Relaxed crystal structures

RbZnF3 (Pm-3m), relaxed in PBE:
{"group": "Pm-3m", "cell": {"a": 4.188}, "sites": [["Rb", "1a", 0, 0, 0], ["Zn", "1b", 0.5, 0.5, 0.5], ["F", "3c", 0, 0.5, 0.5]]}

CsZnF3 (R-3m), relaxed in PBE:
{"group": "R-3m", "cell": {"a": 6.306, "c": 22.921}, "sites": [["Cs", "3a", 0, 0, 0], ["Cs", "6c", 0, 0, 0.2135], ["Zn", "3b", 0, 0, 0.5], ["Zn", "6c", 0, 0, 0.3782], ["F", "9e", 0.5, 0, 0], ["F", "18h", 0.1909, 0.8091, 0.1072]]}

ZnF2 (P3121), relaxed in PBE:
{"group": "P3_121", "cell": {"a": 5.617, "c": 6.342}, "sites": [["Zn", "3a", 0.4463, 0, "1/3"], ["F", "6c", 0.4096, 0.3047, 0.2367]]}

CsZn2F5 (P-62m), relaxed in PBE:
{"group": "P-62m", "cell": {"a": 6.266, "c": 4.04}, "sites": [["Cs", "1b", 0, 0, 0.5], ["Zn", "2c", "1/3", "2/3", 0], ["F", "3f", 0.3615, 0, 0], ["F", "2d", "1/3", "2/3", 0.5]]}

CsZn2F5 (I41md), relaxed in PBE:
{"group": "I4_1md", "cell": {"a": 7.551, "c": 10.26}, "sites": [["Cs", "4a", 0, 0, 0.51], ["Zn", "8b", 0, 0.2244, 0.1144], ["F", "4a", 0, 0, 0.2123], ["F", "16c", 0.1763, 0.2026, 0.968]]}

CsZn2F5 (Fdd2), relaxed in PBE:
{"group": "Fdd2", "cell": {"a": 11.768, "b": 9.875, "c": 10.164}, "sites": [["Cs", "8a", 0, 0, 0.51], ["Zn", "16b", 0.1005, 0.1237, 0.1259], ["F", "8a", 0, 0, 0.2247], ["F", "16b", 0.1842, 0.0485, 0.971], ["F", "16b", 0.9806, 0.1802, 0.9933]]}

CsZn2F5 (Cc), no spin, relaxed in PBE:
{"group": "Cc", "cell": {"a": 9.858, "b": 9.921, "c": 7.817, "beta": 128.53}, "sites": [["Cs", "4a", 0, 0.1111, 0], ["Zn", "4a", 0.0783, 0.4958, 0.4405], ["Zn", "4a", 0.2775, 0.2493, 0.8249], ["F", "4a", 0.0241, 0.2037, 0.5857], ["F", "4a", 0.08, 0.4423, 0.193], ["F", "4a", 0.2013, 0.3278, 0.9894], ["F", "4a", 0.2891, 0.3829, 0.6466], ["F", "4a", 0.3373, 0.0656, 0.787]]}

CsZn2F5 (Cc), relaxed in PBE:
{"group": "Cc", "cell": {"a": 9.856, "b": 9.917, "c": 7.815, "beta": 128.5}, "sites": [["Cs", "4a", 0, 0.1112, 0], ["Zn", "4a", 0.0782, 0.4958, 0.4407], ["Zn", "4a", 0.2774, 0.2493, 0.8249], ["F", "4a", 0.024, 0.2041, 0.5855], ["F", "4a", 0.08, 0.4424, 0.1932], ["F", "4a", 0.2014, 0.3277, 0.9896], ["F", "4a", 0.2892, 0.3831, 0.6468], ["F", "4a", 0.337, 0.0654, 0.787]]}
